Relaxed crystal structures

Ta3Al5C2 (P-3m1), relaxed in r2SCAN:
{"group": "P-3m1", "cell": {"a": 3.037, "c": 18.586}, "sites": [["Ta", "1a", 0, 0, 0], ["C", "2d", "1/3", "2/3", 0.0709], ["Ta", "2d", "2/3", "1/3", 0.1404], ["Al", "2d", "1/3", "2/3", 0.2616], ["Al", "2d", "2/3", "1/3", 0.3804], ["Al", "1b", 0, 0, 0.5]]}

Mg6Ta2CdC (P-3m1), relaxed in r2SCAN:
{"group": "P-3m1", "cell": {"a": 3.147, "c": 22.494}, "sites": [["C", "1a", 0, 0, 0], ["Ta", "2d", "1/3", "2/3", 0.0538], ["Mg", "2d", "2/3", "1/3", 0.1626], ["Mg", "2d", "1/3", "2/3", 0.2774], ["Mg", "2d", "2/3", "1/3", 0.3911], ["Cd", "1b", 0, 0, 0.5]]}

Zr2In2Pb5C (P-3m1), relaxed in r2SCAN:
{"group": "P-3m1", "cell": {"a": 3.431, "c": 24.893}, "sites": [["C", "1a", 0, 0, 0], ["Zr", "2d", "1/3", "2/3", 0.0489], ["Pb", "2d", "2/3", "1/3", 0.1526], ["In", "2d", "1/3", "2/3", 0.2656], ["Pb", "2d", "2/3", "1/3", 0.3838], ["Pb", "1b", 0, 0, 0.5]]}

Zr2In2Pb5C (P-3m1), relaxed in r2SCAN:
{"group": "P-3m1", "cell": {"a": 3.454, "c": 24.324}, "sites": [["C", "1a", 0, 0, 0], ["Zr", "2d", "1/3", "2/3", 0.0498], ["In", "2d", "2/3", "1/3", 0.1496], ["Pb", "2d", "1/3", "2/3", 0.255], ["Pb", "2d", "2/3", "1/3", 0.3843], ["Pb", "1b", 0, 0, 0.5]]}

Zr2In2Pb5C (R-3m), relaxed in r2SCAN:
{"group": "R-3m", "cell": {"a": 3.453, "c": 72.757}, "sites": [["C", "3a", 0, 0, 0], ["Zr", "6c", 0, 0, 0.3168], ["In", "6c", 0, 0, 0.3836], ["Pb", "6c", 0, 0, 0.0863], ["Pb", "6c", 0, 0, 0.2066], ["Pb", "3b", 0, 0, 0.5]]}

Zr2Tl2Pb5C (P-3m1), relaxed in r2SCAN:
{"group": "P-3m1", "cell": {"a": 3.472, "c": 24.353}, "sites": [["C", "1a", 0, 0, 0], ["Zr", "2d", "1/3", "2/3", 0.049], ["Tl", "2d", "2/3", "1/3", 0.1498], ["Pb", "2d", "1/3", "2/3", 0.2574], ["Pb", "2d", "2/3", "1/3", 0.3847], ["Pb", "1b", 0, 0, 0.5]]}

Mg6Ta2CdC (P-3m1), relaxed in PBEsol:
{"group": "P-3m1", "cell": {"a": 3.139, "c": 22.376}, "sites": [["C", "1a", 0, 0, 0], ["Ta", "2d", "1/3", "2/3", 0.0534], ["Mg", "2d", "2/3", "1/3", 0.1621], ["Mg", "2d", "1/3", "2/3", 0.2775], ["Mg", "2d", "2/3", "1/3", 0.3917], ["Cd", "1b", 0, 0, 0.5]]}

Zr2BC2 (I4/mmm), relaxed in r2SCAN:
{"group": "I4/mmm", "cell": {"a": 3.347, "c": 10.749}, "sites": [["B", "2a", 0, 0, 0], ["C", "4e", 0, 0, 0.1422], ["Zr", "4e", 0, 0, 0.3504]]}

Mg7Pt2C (I4/mmm), relaxed in r2SCAN:
{"group": "I4/mmm", "cell": {"a": 3.201, "c": 33.945}, "sites": [["Mg", "2a", 0, 0, 0], ["C", "2b", 0, 0, 0.5], ["Mg", "4e", 0, 0, 0.4353], ["Pt", "4e", 0, 0, 0.1103], ["Mg", "4e", 0, 0, 0.3465], ["Mg", "4e", 0, 0, 0.2181]]}

Zr3In2Pb3C2 (R-3m), relaxed in r2SCAN:
{"group": "R-3m", "cell": {"a": 3.422, "c": 63.309}, "sites": [["Zr", "3a", 0, 0, 0], ["C", "6c", 0, 0, 0.3555], ["Zr", "6c", 0, 0, 0.2933], ["In", "6c", 0, 0, 0.0786], ["Pb", "6c", 0, 0, 0.2139], ["Pb", "3b", 0, 0, 0.5]]}
